Relaxed point defects in DyPtBi (F-43m)

Each is one defect in a periodic cell, named by the atoms that it adds and removes. Nearby atoms may have rearranged, and its site needn't be the most stable one. Unless it was free, the lattice is the bulk crystal's, which may come from another functional.

One interstitial O atom (Bi27Dy27OPt27), relaxed in r2SCAN with the lattice free:
82
Lattice="-10.0528 -0.0002 10.0529 0.0003 10.0528 10.0529 -10.0525 10.0526 0" pbc="T T T"
Dy -6.693 3.357 3.335
Bi -3.348 3.357 3.335
Bi -6.692 6.702 3.335
Bi -10.021 10.081 3.297
Dy -10.041 6.706 3.378
Dy -13.396 10.061 3.378
Pt -5.048 5.002 4.979
Pt -8.373 8.398 5.015
Pt -11.705 11.73 5.015
Bi -3.455 6.595 6.573
Dy -10.042 3.4 6.683
Bi -6.693 3.357 6.679
Bi -10.056 6.721 6.699
Dy -6.736 6.706 6.683
Bi -13.381 10.046 6.699
Dy -16.702 10.061 6.683
Dy -10.033 10.069 6.675
Bi -6.654 10.081 6.664
Dy -13.396 13.367 6.683
Bi -10.021 13.448 6.664
Dy -0.293 7.011 6.989
Dy -3.039 9.756 6.989
Pt -8.373 11.73 8.346
Pt -8.372 5.037 8.375
Pt -11.719 8.383 8.361
Pt -5.136 8.384 8.361
O -1.666 8.384 8.362
Pt -15.065 11.73 8.375
Pt -11.719 14.966 8.361
Dy -3.04 7.01 9.735
Dy -0.292 9.757 9.735
Dy -13.396 3.4 10.038
Dy -6.693 3.357 10.031
Dy -16.702 6.706 10.038
Bi -13.381 6.721 10.024
Dy -10.033 6.698 10.046
Bi -10.057 10.046 10.024
Dy -13.405 10.069 10.046
Dy -6.736 10.061 10.038
Dy -10.041 13.366 10.038
Bi -6.692 13.41 10.042
Bi -10.021 3.319 10.059
Bi -6.654 6.686 10.059
Bi -16.783 10.081 10.059
Bi -13.416 13.448 10.059
Bi -3.455 10.172 10.151
Bi -9.93 16.648 10.151
Pt -11.705 5.037 11.707
Pt -15.065 8.398 11.707
Pt -8.372 8.369 11.707
Pt -18.42 11.735 11.713
Pt -11.733 11.73 11.707
Pt -5.048 11.766 11.743
Pt -15.07 15.085 11.713
Pt -8.337 15.054 11.743
Pt -11.719 18.436 11.831
Dy -13.396 6.706 13.344
Dy -10.042 10.061 13.344
Bi -13.416 16.739 13.349
Dy -10.049 3.357 13.387
Bi -10.021 6.686 13.425
Dy -6.692 6.713 13.387
Dy -16.745 10.054 13.387
Bi -13.416 10.081 13.425
Bi -6.692 10.066 13.387
Bi -16.745 13.41 13.388
Dy -13.389 13.41 13.387
Bi -10.037 13.41 13.387
Pt -11.719 8.383 14.944
Pt -8.337 11.765 15.032
Pt -15.07 11.734 15.063
Pt -18.42 15.085 15.063
Pt -11.733 15.09 15.067
Pt -15.065 18.422 15.067
Bi -9.93 10.173 16.626
Dy -16.745 13.41 16.743
Bi -13.416 13.372 16.717
Bi -16.783 16.739 16.717
Dy -13.404 16.751 16.728
Pt -11.719 11.853 18.414
Pt -15.065 15.09 18.399
Pt -18.301 18.436 18.414
